Relaxed structures from a DFT study of Zn(N(CH3)2) adsorbed on Mo(110)

They can include metastable forms and reference structures, such as a clean host or a free molecule. Learned potentials proposed many of the starting structures, and made any amorphous part.

A slab (C2H6Mo64NZn), relaxed in rev-vdW-DF2 with the first 32 atoms held:
74
Lattice="10.9074 0 0 -3.6358 10.2836 0 0 0 25" pbc="T T F"
Mo 0 0 6
Mo 2.727 0 6
Mo 5.454 0 6
Mo 8.181 0 6
Mo -0.909 2.571 6
Mo 1.818 2.571 6
Mo 4.545 2.571 6
Mo 7.272 2.571 6
Mo -1.818 5.142 6
Mo 0.909 5.142 6
Mo 3.636 5.142 6
Mo 6.363 5.142 6
Mo -2.727 7.713 6
Mo 0 7.713 6
Mo 2.727 7.713 6
Mo 5.454 7.713 6
Mo 0.909 1.285 8.226
Mo 3.636 1.285 8.226
Mo 6.363 1.285 8.226
Mo 9.089 1.285 8.226
Mo 0 3.856 8.226
Mo 2.727 3.856 8.226
Mo 5.454 3.856 8.226
Mo 8.181 3.856 8.226
Mo -0.909 6.427 8.226
Mo 1.818 6.427 8.226
Mo 4.545 6.427 8.226
Mo 7.272 6.427 8.226
Mo -1.818 8.998 8.226
Mo 0.909 8.998 8.226
Mo 3.636 8.998 8.226
Mo 6.363 8.998 8.226
Mo 6.373 5.16 10.438
Mo -0.923 10.268 10.438
Mo 8.152 0.02 10.481
Mo 10.9 0.001 10.464
Mo -0.906 2.571 10.459
Mo 1.815 2.573 10.461
Mo 4.564 2.557 10.472
Mo 7.275 2.571 10.457
Mo -1.812 5.141 10.468
Mo 0.923 5.132 10.473
Mo 3.633 5.143 10.461
Mo 0.003 7.708 10.468
Mo 2.728 7.709 10.459
Mo 5.45 7.719 10.464
Mo 8.176 7.715 10.461
Mo 1.819 10.28 10.458
Mo 3.588 1.206 12.537
Mo 5.514 3.925 12.538
Mo 0.884 1.289 12.604
Mo 9.07 1.302 12.594
Mo 0.033 3.838 12.604
Mo 8.191 3.871 12.595
Mo -0.92 6.434 12.603
Mo 1.845 6.402 12.604
Mo 4.533 6.449 12.604
Mo 7.278 6.442 12.601
Mo -1.83 8.987 12.601
Mo 0.897 8.982 12.594
Mo 3.614 9.009 12.594
Mo 6.373 8.991 12.61
Mo 2.747 3.841 12.691
Mo 6.376 1.273 12.834
Zn 4.459 2.632 14.607
N 6.14 1.421 15.005
H 7.384 3.12 15.313
H 1.284 9.984 15.288
C 5.781 0.202 15.755
H 8.121 1.562 15.789
C 7.178 2.141 15.77
H 2.992 9.773 15.773
H 5.52 0.449 16.802
H 6.853 2.299 16.816

A slab (C2H6Mo64NZn), relaxed in rev-vdW-DF2 with the first 32 atoms held:
74
Lattice="10.9074 0 0 -3.6358 10.2836 0 0 0 25" pbc="T T F"
Mo 0 0 6
Mo 2.727 0 6
Mo 5.454 0 6
Mo 8.181 0 6
Mo -0.909 2.571 6
Mo 1.818 2.571 6
Mo 4.545 2.571 6
Mo 7.272 2.571 6
Mo -1.818 5.142 6
Mo 0.909 5.142 6
Mo 3.636 5.142 6
Mo 6.363 5.142 6
Mo -2.727 7.713 6
Mo 0 7.713 6
Mo 2.727 7.713 6
Mo 5.454 7.713 6
Mo 0.909 1.285 8.226
Mo 3.636 1.285 8.226
Mo 6.363 1.285 8.226
Mo 9.089 1.285 8.226
Mo 0 3.856 8.226
Mo 2.727 3.856 8.226
Mo 5.454 3.856 8.226
Mo 8.181 3.856 8.226
Mo -0.909 6.427 8.226
Mo 1.818 6.427 8.226
Mo 4.545 6.427 8.226
Mo 7.272 6.427 8.226
Mo -1.818 8.998 8.226
Mo 0.909 8.998 8.226
Mo 3.636 8.998 8.226
Mo 6.363 8.998 8.226
Mo 2.73 0.005 10.446
Mo 4.561 2.594 10.431
Mo 5.452 0.003 10.466
Mo 8.184 0 10.458
Mo -0.901 2.564 10.461
Mo 1.82 2.572 10.466
Mo 7.278 2.568 10.461
Mo -1.814 5.137 10.464
Mo 0.908 5.145 10.457
Mo 3.632 5.148 10.461
Mo 6.366 5.146 10.462
Mo -0.018 7.725 10.473
Mo 2.717 7.718 10.463
Mo 5.447 7.714 10.464
Mo 8.177 7.708 10.459
Mo -3.618 10.269 10.476
Mo 0.927 1.303 12.607
Mo 3.66 1.313 12.605
Mo 6.374 1.277 12.609
Mo 9.092 1.293 12.601
Mo 5.449 3.848 12.587
Mo 8.179 3.846 12.602
Mo -0.003 3.859 12.599
Mo 2.714 3.868 12.608
Mo -0.907 6.391 12.602
Mo 1.824 6.431 12.599
Mo 4.537 6.422 12.603
Mo 7.244 6.386 12.573
Mo 0.907 9.023 12.61
Mo 3.638 8.995 12.597
Mo 6.331 8.993 12.601
Mo -1.857 8.924 12.731
Zn 2.76 0.203 14.697
N -1.951 8.803 14.981
H 7.099 9.812 15.183
H -1.738 6.709 15.33
H -0.202 7.636 15.289
H 7.008 8.026 15.363
C -1.254 7.674 15.609
C 7.624 8.926 15.58
H -1.284 7.75 16.713
H 7.685 9.028 16.681
